Relaxed structures from a DFT study of Pt on Si's site at the 30° Shockley partial in Si (Fd-3m)

They can include metastable forms and reference structures, such as a clean host or a free molecule. Learned potentials proposed many of the starting structures, and made any amorphous part.

The defect in the dipole's cell (PtSi575), relaxed in r2SCAN:
576
Lattice="20.5541 -18.8822 0.9265 19.5229 18.8822 -0.7957 0 0 15.3992" pbc="T T T"
Si 11.99 9.035 -0.318
Si 27.569 9.815 -0.266
Si 25.379 6.672 -0.166
Si 25.36 9.02 -0.181
Si 14.227 9.826 -0.212
Si 14.25 12.199 -0.201
Si 16.55 3.533 -0.08
Si 23.223 3.53 -0.059
Si 16.498 5.89 -0.15
Si 23.17 5.882 -0.118
Si 18.724 6.668 -0.12
Si 18.705 9.025 -0.14
Si 20.93 9.806 -0.134
Si 20.939 12.163 -0.111
Si 23.159 12.948 -0.135
Si 16.497 12.96 -0.127
Si 16.553 15.319 -0.062
Si 23.196 15.304 -0.072
Si 21.016 2.74 -0.037
Si 18.797 16.108 -0.031
Si 12.382 -0.413 0.142
Si 18.919 -0.398 0.087
Si 14.553 0.389 0.072
Si 21.126 0.386 0.071
Si 12.424 -2.781 0.266
Si 25.749 -2.747 0.273
Si 28.087 -6.657 0.412
Si 10.289 -6.04 0.433
Si 10.286 -3.731 0.435
Si 30.32 -5.834 0.513
Si 30.327 -3.443 0.464
Si 8.05 -6.734 0.553
Si 5.88 -2.776 0.667
Si 32.594 -2.706 0.814
Si 5.958 -0.394 0.843
Si 3.795 0.409 0.93
Si 39.53 -0.404 1.038
Si 37.329 0.399 1.076
Si 32.794 -0.36 1.231
Si 4.066 2.764 1.156
Si 6.334 3.531 1.24
Si 6.377 5.896 1.318
Si 33.106 3.606 1.426
Si 33.129 5.943 1.475
Si 8.625 6.65 1.519
Si 28.696 6.708 1.615
Si 28.687 9.048 1.632
Si 10.874 9.844 1.582
Si 9.189 -0.627 1.715
Si 10.95 2.694 1.681
Si 30.898 2.872 1.662
Si 13.135 5.882 1.682
Si 15.354 9.038 1.728
Si 13.174 3.518 1.765
Si 26.528 3.558 1.82
Si 19.84 5.881 1.815
Si 26.495 5.906 1.755
Si 15.365 6.674 1.757
Si 22.058 6.664 1.808
Si 22.036 9.017 1.789
Si 17.588 9.812 1.779
Si 24.252 9.8 1.753
Si 24.254 12.148 1.773
Si 17.605 12.172 1.801
Si 19.836 12.954 1.821
Si 17.678 2.745 1.869
Si 24.336 2.748 1.874
Si 19.895 3.526 1.877
Si 19.888 15.311 1.886
Si 22.114 16.107 1.874
Si 15.6 -0.401 2.045
Si 22.248 -0.401 2.007
Si 28.808 -0.379 2.005
Si 11.248 0.367 2.038
Si 17.806 0.392 2.011
Si 24.44 0.395 1.991
Si 17.959 -16.119 2.081
Si 20.187 -15.323 2.067
Si 20.235 -12.965 2.143
Si 20.175 -3.538 2.121
Si 15.726 -2.756 2.131
Si 22.391 -2.754 2.131
Si 15.818 -12.162 2.198
Si 22.466 -12.18 2.163
Si 15.819 -9.813 2.226
Si 22.483 -9.821 2.196
Si 18.035 -9.029 2.19
Si 24.716 -9.041 2.246
Si 18.013 -6.676 2.181
Si 24.705 -6.679 2.229
Si 13.57 -5.911 2.241
Si 20.23 -5.892 2.174
Si 13.528 -3.557 2.193
Si 26.897 -3.528 2.236
Si 11.387 -9.074 2.345
Si 26.936 -5.891 2.309
Si 9.172 -2.887 2.326
Si 29.12 -2.706 2.321
Si 30.878 0.612 2.264
Si 29.199 -9.849 2.405
Si 11.376 -6.734 2.368
Si 31.449 -6.656 2.468
Si 6.944 -5.961 2.497
Si 6.963 -3.622 2.542
Si 33.698 -5.899 2.65
Si 33.745 -3.535 2.717
Si 7.26 0.364 2.693
Si 36.013 -2.771 2.801
Si 2.717 -0.406 2.841
Si 0.525 0.4 2.882
Si 36.285 -0.416 3.006
Si 34.119 0.388 3.074
Si 7.478 2.706 3.148
Si 34.199 2.764 3.294
Si 32.025 6.715 3.42
Si 9.748 3.433 3.537
Si 9.752 5.826 3.479
Si 11.991 9.032 3.534
Si 29.79 3.716 3.553
Si 29.786 6.023 3.55
Si 11.986 6.651 3.58
Si 14.23 9.814 3.644
Si 27.581 9.807 3.586
Si 14.317 2.737 3.732
Si 27.649 2.773 3.735
Si 16.491 5.889 3.701
Si 23.177 5.885 3.734
Si 18.719 6.667 3.731
Si 25.386 6.681 3.686
Si 18.704 9.025 3.709
Si 25.365 9.028 3.67
Si 20.929 9.808 3.716
Si 14.255 12.182 3.66
Si 20.944 12.166 3.737
Si 16.497 12.954 3.73
Si 23.167 12.951 3.713
Si 21.02 2.743 3.815
Si 16.542 3.529 3.772
Si 23.226 3.532 3.795
Si 16.553 15.313 3.799
Si 23.215 15.309 3.772
Si 18.793 16.106 3.826
Si 18.948 -0.395 3.936
Si 25.52 -0.398 3.946
Si 21.148 0.39 3.926
Si 27.691 0.407 3.897
Si 21.276 -16.116 3.983
Si 16.883 -15.315 4.031
Si 23.518 -15.322 4.013
Si 19.055 -2.75 4.036
Si 12.229 -0.43 4.048
Si 14.443 0.386 3.954
Si 16.916 -12.959 4.103
Si 23.574 -12.963 4.091
Si 19.136 -12.173 4.079
Si 19.144 -9.817 4.112
Si 21.367 -9.034 4.119
Si 21.348 -6.677 4.107
Si 16.902 -5.893 4.107
Si 23.574 -5.898 4.138
Si 16.848 -3.541 4.057
Si 23.523 -3.541 4.078
Si 12.417 -2.777 4.124
Si 25.742 -2.746 4.123
Si 25.817 -12.187 4.16
Si 12.508 -9.837 4.243
Si 25.842 -9.819 4.185
Si 14.712 -9.032 4.162
Si 14.692 -6.683 4.155
Si 28.082 -9.039 4.303
Si 28.091 -6.659 4.259
Si 10.246 -5.92 4.29
Si 10.227 -3.558 4.298
Si 30.344 -3.45 4.299
Si 8.046 -6.729 4.406
Si 30.329 -5.838 4.355
Si 5.92 -2.796 4.51
Si 32.633 -2.734 4.639
Si 6.133 -0.433 4.629
Si 3.925 0.391 4.731
Si 30.94 0.609 4.722
Si 39.51 -0.408 4.929
Si 33.001 -0.402 4.977
Si 37.324 0.397 4.979
Si 4.083 2.755 4.995
Si 6.346 3.519 5.073
Si 33.136 3.612 5.243
Si 6.384 5.888 5.159
Si 33.141 5.949 5.318
Si 30.937 2.862 5.375
Si 8.63 6.648 5.365
Si 10.873 9.845 5.432
Si 10.922 2.68 5.547
Si 13.124 5.872 5.537
Si 28.695 6.723 5.512
Si 28.687 9.057 5.507
Si 13.157 3.503 5.62
Si 26.498 5.902 5.605
Si 15.358 6.665 5.611
Si 15.352 9.029 5.584
Si 22.035 9.018 5.639
Si 17.588 9.806 5.631
Si 24.251 9.8 5.604
Si 24.248 12.147 5.628
Si 29.001 -0.351 5.732
Si 17.681 2.747 5.717
Si 24.344 2.746 5.726
Si 19.896 3.529 5.727
Si 26.54 3.55 5.658
Si 19.842 5.884 5.665
Si 22.059 6.665 5.657
Si 17.61 12.165 5.652
Si 19.841 12.952 5.67
Si 19.897 15.309 5.733
Si 22.125 16.107 5.717
Si 17.828 0.395 5.841
Si 17.96 -16.116 5.938
Si 20.186 -15.317 5.924
Si 15.633 -0.4 5.856
Si 22.251 -0.4 5.878
Si 24.448 0.392 5.867
Si 20.237 -12.96 5.997
Si 15.827 -12.155 6.043
Si 22.466 -12.173 6.017
Si 22.487 -9.813 6.047
Si 18.038 -9.026 6.042
Si 18.014 -6.673 6.035
Si 20.23 -5.89 6.027
Si 13.535 -3.558 6.043
Si 20.176 -3.536 5.974
Si 15.732 -2.755 5.975
Si 22.392 -2.753 5.984
Si 11.091 0.347 5.988
Si 15.823 -9.807 6.077
Si 24.72 -9.032 6.098
Si 24.715 -6.668 6.077
Si 13.576 -5.91 6.085
Si 26.92 -3.509 6.077
Si 29.157 -2.686 6.149
Si 11.388 -9.07 6.173
Si 11.379 -6.734 6.171
Si 26.95 -5.877 6.154
Si 29.2 -9.851 6.254
Si 31.446 -6.654 6.32
Si 9.145 -2.878 6.304
Si 6.939 -5.967 6.356
Si 6.945 -3.628 6.423
Si 33.695 -5.904 6.504
Si 33.743 -3.541 6.573
Si 2.786 -0.405 6.644
Si 7.092 0.392 6.646
Si 36.004 -2.768 6.657
Si 0.597 0.399 6.699
Si 36.199 -0.405 6.886
Si 9.142 -0.624 6.958
Si 34.01 0.423 6.955
Si 7.448 2.724 7.019
Si 34.173 2.783 7.146
Si 9.744 5.833 7.333
Si 32.032 6.715 7.267
Si 9.732 3.443 7.393
Si 29.858 3.548 7.377
Si 29.833 5.904 7.387
Si 11.982 6.655 7.432
Si 11.989 9.037 7.386
Si 27.572 9.81 7.445
Si 25.382 6.673 7.534
Si 25.361 9.02 7.519
Si 14.229 9.818 7.497
Si 14.255 12.187 7.514
Si 14.329 2.737 7.579
Si 27.667 2.77 7.572
Si 16.548 3.535 7.622
Si 23.226 3.528 7.642
Si 16.496 5.892 7.552
Si 23.173 5.881 7.584
Si 18.722 6.67 7.582
Si 18.704 9.026 7.562
Si 20.929 9.808 7.567
Si 20.938 12.164 7.591
Si 23.158 12.95 7.567
Si 16.5 12.953 7.576
Si 16.562 15.311 7.643
Si 23.194 15.306 7.629
Si 27.873 0.427 7.677
Si 21.019 2.741 7.664
Si 18.805 16.107 7.672
Si 21.291 -16.115 7.828
Si 12.379 -0.413 7.843
Si 18.925 -0.396 7.797
Si 25.657 -0.391 7.763
Si 14.55 0.389 7.774
Si 21.134 0.388 7.787
Si 16.871 -15.316 7.884
Si 23.531 -15.323 7.855
Si 23.581 -12.963 7.936
Si 19.134 -12.172 7.931
Si 16.843 -3.537 7.909
Si 23.537 -3.532 7.924
Si 19.051 -2.749 7.888
Si 16.913 -12.959 7.955
Si 25.823 -12.191 8.005
Si 19.147 -9.815 7.962
Si 25.845 -9.821 8.032
Si 14.708 -9.034 8.013
Si 21.371 -9.03 7.97
Si 14.684 -6.685 8.009
Si 21.356 -6.672 7.957
Si 16.894 -5.891 7.959
Si 23.583 -5.89 7.987
Si 12.423 -2.782 7.967
Si 25.764 -2.743 7.967
Si 12.495 -9.822 8.092
Si 28.091 -6.656 8.108
Si 10.289 -6.04 8.135
Si 10.284 -3.731 8.136
Si 30.336 -3.436 8.15
Si 28.083 -9.037 8.151
Si 30.325 -5.828 8.207
Si 8.051 -6.737 8.259
Si 5.879 -2.776 8.368
Si 32.62 -2.728 8.489
Si 5.954 -0.394 8.544
Si 3.79 0.409 8.632
Si 39.571 -0.408 8.745
Si 37.387 0.397 8.783
Si 32.921 -0.396 8.863
Si 4.065 2.764 8.856
Si 6.333 3.531 8.94
Si 6.377 5.897 9.018
Si 33.127 3.609 9.116
Si 33.141 5.945 9.169
Si 8.625 6.653 9.22
Si 30.93 2.85 9.326
Si 28.712 6.685 9.328
Si 28.695 9.031 9.342
Si 10.872 9.853 9.283
Si 9.186 -0.627 9.415
Si 10.949 2.694 9.381
Si 13.133 5.883 9.383
Si 26.504 5.897 9.446
Si 15.354 9.036 9.436
Si 13.172 3.519 9.465
Si 26.545 3.548 9.496
Si 19.841 5.882 9.516
Si 15.364 6.673 9.461
Si 22.058 6.664 9.507
Si 22.037 9.017 9.489
Si 17.587 9.812 9.483
Si 24.253 9.799 9.453
Si 24.254 12.147 9.474
Si 17.605 12.172 9.507
Si 19.836 12.954 9.524
Si 17.679 2.745 9.569
Si 24.353 2.743 9.566
Si 19.896 3.527 9.577
Si 19.888 15.311 9.592
Si 22.114 16.107 9.578
Si 15.597 -0.401 9.747
Si 22.303 -0.396 9.706
Si 28.925 -0.354 9.675
Si 11.245 0.367 9.738
Si 17.803 0.392 9.713
Si 24.523 0.393 9.685
Si 17.967 -16.118 9.781
Si 20.192 -15.319 9.768
Si 20.239 -12.962 9.845
Si 20.184 -3.532 9.82
Si 15.725 -2.756 9.832
Si 22.404 -2.749 9.83
Si 15.826 -12.157 9.897
Si 22.469 -12.177 9.865
Si 15.824 -9.809 9.926
Si 22.487 -9.817 9.897
Si 18.04 -9.025 9.891
Si 24.719 -9.036 9.946
Si 18.018 -6.672 9.881
Si 24.712 -6.673 9.927
Si 13.57 -5.911 9.943
Si 20.236 -5.887 9.874
Si 13.527 -3.557 9.894
Si 26.914 -3.521 9.929
Si 31.045 0.584 9.851
Si 11.388 -9.075 10.048
Si 26.944 -5.884 10.006
Si 9.171 -2.887 10.026
Si 29.139 -2.694 10.013
Si 29.199 -9.845 10.106
Si 11.375 -6.735 10.071
Si 31.445 -6.642 10.172
Si 6.943 -5.961 10.199
Si 6.962 -3.621 10.243
Si 33.695 -5.887 10.357
Si 33.738 -3.518 10.42
Si 7.257 0.365 10.393
Si 36.017 -2.771 10.5
Si 2.72 -0.406 10.551
Si 0.53 0.399 10.598
Si 36.337 -0.424 10.705
Si 34.18 0.373 10.732
Si 7.478 2.707 10.848
Si 34.201 2.746 10.984
Si 32.028 6.699 11.118
Si 9.747 3.435 11.237
Si 9.752 5.828 11.178
Si 11.989 9.037 11.234
Si 29.815 3.635 11.262
Si 29.806 5.967 11.264
Si 11.986 6.654 11.28
Si 14.227 9.823 11.348
Si 27.583 9.802 11.286
Si 14.317 2.737 11.431
Si 27.642 2.785 11.425
Si 16.492 5.887 11.402
Si 23.181 5.881 11.43
Si 18.719 6.667 11.431
Si 25.391 6.672 11.379
Si 18.704 9.024 11.41
Si 25.367 9.021 11.367
Si 20.929 9.808 11.415
Si 14.248 12.194 11.366
Si 20.944 12.165 11.438
Si 16.493 12.958 11.433
Si 23.167 12.951 11.413
Si 21.027 2.742 11.51
Si 16.542 3.528 11.472
Si 23.235 3.527 11.487
Si 16.545 15.318 11.504
Si 23.216 15.308 11.474
Si 18.787 16.107 11.529
Si 18.958 -0.397 11.627
Si 21.164 0.389 11.612
Si 27.822 0.443 11.612
Si 21.277 -16.115 11.686
Si 16.879 -15.317 11.731
Si 23.519 -15.321 11.715
Si 19.057 -2.751 11.733
Si 12.227 -0.431 11.748
Si 25.618 -0.391 11.655
Si 14.439 0.386 11.653
Si 16.916 -12.963 11.804
Si 23.576 -12.961 11.792
Si 19.135 -12.173 11.78
Si 19.145 -9.816 11.812
Si 21.37 -9.03 11.819
Si 21.355 -6.672 11.807
Si 16.901 -5.896 11.807
Si 23.582 -5.89 11.838
Si 16.849 -3.543 11.756
Si 23.537 -3.531 11.776
Si 12.416 -2.777 11.824
Si 25.766 -2.741 11.822
Si 25.817 -12.185 11.861
Si 12.507 -9.848 11.944
Si 25.843 -9.817 11.885
Si 14.71 -9.039 11.862
Si 14.692 -6.688 11.856
Si 28.081 -9.034 12.004
Si 28.088 -6.653 11.96
Si 10.245 -5.92 11.991
Si 10.226 -3.559 11.998
Si 30.327 -3.432 12.007
Si 8.047 -6.733 12.106
Si 30.32 -5.824 12.062
Si 5.92 -2.794 12.21
Si 32.588 -2.67 12.315
Si 6.135 -0.431 12.332
Pt 30.723 0.504 12.272
Si 3.927 0.392 12.437
Si 39.498 -0.407 12.645
Si 32.878 -0.279 12.561
Si 37.307 0.399 12.698
Si 4.085 2.756 12.696
Si 6.347 3.521 12.774
Si 33.081 3.525 12.942
Si 6.385 5.89 12.859
Si 33.105 5.89 13.017
Si 30.881 2.688 13.125
Si 8.63 6.65 13.064
Si 10.873 9.851 13.132
Si 10.923 2.681 13.246
Si 13.125 5.872 13.235
Si 28.699 6.702 13.207
Si 28.69 9.043 13.203
Si 13.158 3.503 13.319
Si 26.496 5.899 13.305
Si 15.358 6.665 13.31
Si 15.352 9.03 13.281
Si 22.036 9.016 13.336
Si 17.587 9.807 13.33
Si 24.252 9.796 13.301
Si 24.25 12.144 13.327
Si 17.683 2.745 13.414
Si 24.342 2.746 13.424
Si 19.899 3.527 13.422
Si 26.538 3.549 13.36
Si 19.843 5.882 13.362
Si 22.06 6.663 13.352
Si 17.609 12.167 13.352
Si 19.84 12.953 13.37
Si 19.895 15.31 13.433
Si 22.124 16.107 13.417
Si 17.829 0.392 13.531
Si 24.462 0.392 13.546
Si 17.955 -16.115 13.639
Si 20.183 -15.317 13.625
Si 15.633 -0.402 13.55
Si 22.259 -0.403 13.561
Si 28.986 -0.268 13.639
Si 20.236 -12.96 13.698
Si 15.801 -12.192 13.743
Si 22.466 -12.171 13.717
Si 22.488 -9.81 13.747
Si 18.027 -9.041 13.742
Si 18.008 -6.684 13.734
Si 20.226 -5.896 13.725
Si 13.534 -3.56 13.741
Si 20.175 -3.54 13.671
Si 15.731 -2.756 13.672
Si 22.392 -2.756 13.68
Si 11.093 0.348 13.688
Si 15.808 -9.834 13.776
Si 24.723 -9.027 13.798
Si 24.719 -6.66 13.779
Si 13.575 -5.914 13.784
Si 26.93 -3.488 13.786
Si 11.387 -9.077 13.871
Si 11.379 -6.739 13.87
Si 26.956 -5.864 13.859
Si 29.171 -2.646 13.876
Si 29.2 -9.848 13.954
Si 31.439 -6.647 14.02
Si 9.146 -2.877 14.004
Si 6.938 -5.964 14.052
Si 6.946 -3.626 14.121
Si 33.678 -5.864 14.196
Si 33.712 -3.481 14.266
Si 2.782 -0.406 14.348
Si 7.096 0.393 14.346
Si 35.984 -2.754 14.355
Si 0.589 0.399 14.407
Si 36.101 -0.387 14.576
Si 9.145 -0.624 14.659
Si 33.866 0.437 14.651
Si 7.45 2.724 14.718
Si 34.153 2.781 14.86
Si 9.745 5.833 15.032
Si 32.02 6.695 14.965
Si 9.733 3.444 15.093
Si 29.837 3.516 15.091
Si 29.821 5.886 15.09
Si 11.983 6.654 15.13
Si 14.331 2.737 15.277
Si 27.634 2.78 15.298
Si 21.29 -16.116 15.528
Si 25.565 -0.4 15.49
Si 27.744 0.434 15.46
Si 16.858 -15.322 15.584
Si 23.53 -15.323 15.555
Si 23.581 -12.963 15.635
Si 19.126 -12.177 15.629
Si 16.84 -3.541 15.607
Si 23.526 -3.539 15.625
Si 19.049 -2.752 15.584
Si 16.903 -12.967 15.655
Si 25.823 -12.192 15.704
Si 19.141 -9.821 15.661
Si 25.844 -9.822 15.732
Si 14.702 -9.045 15.711
Si 21.366 -9.035 15.668
Si 14.68 -6.692 15.706
Si 21.35 -6.678 15.656
Si 16.891 -5.897 15.657
Si 23.576 -5.896 15.687
Si 12.49 -9.836 15.789
Si 28.081 -9.039 15.852
